Relaxed structures from a DFT study of the aqueous cleavage of the Si-O bond of Si(OH)2(O⁻)-OSiH3 (a cluster model of SiO2 in an alkali) by HF with H3O⁺; 3 further explicit waters, its parts already together

They can include metastable forms and fragments. Learned potentials proposed many of the starting structures.

The reactants' complex (1 F, 15 H, 8 O and 2 Si atoms, singlet), relaxed in B3LYP-D4 in a continuum of water:
26
pbc="F F F"
O 1.111 -0.63 0.161
Si -0.289 -0.525 1.005
O -1.588 -0.607 0.04
O -0.33 0.928 1.779
O -0.377 -1.69 2.128
Si 0 -3.211 2.635
F -1.209 0.218 -2.383
O 0.865 -1.426 -2.354
O 2.084 1.771 -0.818
O -1.372 3.084 0.412
O -0.242 2.356 -1.803
H -1.509 -0.284 -0.902
H 0.293 1.11 2.498
H 1.274 -3.649 2.016
H 0.139 -3.185 4.109
H -1.087 -4.141 2.25
H -0.675 1.428 -2.088
H 0.569 -2.338 -2.498
H -2.34 3.024 0.41
H 1.075 -1.043 -0.752
H 2.776 1.581 -1.47
H 1.866 0.902 -0.405
H -1.064 2.353 0.998
H 0.065 -0.862 -2.51
H 0.705 2.155 -1.482
H -0.741 2.679 -0.974

The products' complex (1 F, 15 H, 8 O and 2 Si atoms, singlet), relaxed in B3LYP-D4 in a continuum of water:
26
pbc="F F F"
O -2.409 -1.539 -0.567
Si -1.035 -1.962 0.168
O -0.792 -1.288 1.622
O 0.216 -1.74 -0.852
O 0.361 1.123 1.558
Si 1.992 1.341 1.771
F -1.176 -3.542 0.461
O 2.699 -2.208 -0.024
O -0.819 2.11 -0.599
O 0.315 0.518 -2.435
O -3.27 0.949 -0.277
H -0.367 -0.389 1.653
H -0.221 0.373 -3.23
H 2.364 0.538 2.958
H 2.307 2.772 2.003
H 2.753 0.869 0.586
H -2.447 1.478 -0.422
H -0.402 1.6 -1.348
H 3.194 -1.378 0.064
H 2.716 -2.598 0.865
H -0.076 1.559 0.769
H 1.146 -1.911 -0.526
H 0.28 -0.335 -1.942
H -2.761 -0.606 -0.471
H -0.692 3.05 -0.802
H -3.876 1.218 -0.984

An intermediate (1 F, 15 H, 8 O and 2 Si atoms, singlet), relaxed in B3LYP-D4 in a continuum of water:
26
pbc="F F F"
O -1.614 -0.711 1.698
Si 0.061 -0.887 1.571
O 0.771 -2.401 1.663
O 0.987 0.503 1.345
O -0.074 -1.067 -0.18
Si 0.546 -2.239 -1.164
F 0.206 -0.7 3.3
O -1.265 0.799 -1.461
O 0.521 2.53 -2.004
O 2.478 1.137 -0.819
O -2.846 1.394 0.468
H 1.031 -2.667 2.556
H 1.268 0.924 2.17
H 0.242 -1.805 -2.552
H -0.093 -3.558 -0.939
H 2.016 -2.373 -1.028
H -1.899 -0.634 2.621
H -0.576 1.536 -1.694
H -1.944 1.153 -0.783
H -0.764 0.051 -0.958
H 1.328 2.083 -1.624
H 0.678 2.593 -2.959
H 3.242 1.642 -0.502
H 1.976 0.881 -0.002
H -2.496 0.621 0.981
H -3.779 1.194 0.296

An intermediate (1 F, 15 H, 8 O and 2 Si atoms, singlet), relaxed in B3LYP-D4 in a continuum of water:
26
pbc="F F F"
O 1.057 -0.995 0.878
Si 0.157 -1.998 -0.133
O 0.668 -2.275 -1.689
O -1.343 -2.468 0.394
O -0.59 -0.413 -0.855
Si -0.477 0.125 -2.451
F 0.87 -3.4 0.483
O -0.497 0.182 2.924
O 2.043 1.495 0.158
O -1.692 1.165 0.69
O -0.059 3.233 0.158
H 1.178 -3.085 -1.83
H -2.079 -1.889 0.151
H -1.201 1.417 -2.444
H -1.152 -0.817 -3.366
H 0.93 0.347 -2.838
H 1.724 -1.472 1.396
H -0.953 -0.525 3.407
H -1.182 2.009 0.543
H 0.106 -0.283 2.303
H 1.692 0.601 0.377
H 2.459 1.395 -0.712
H -1.082 0.269 -0.164
H -1.41 0.859 1.589
H 0.75 2.659 0.149
H 0.082 3.863 0.88
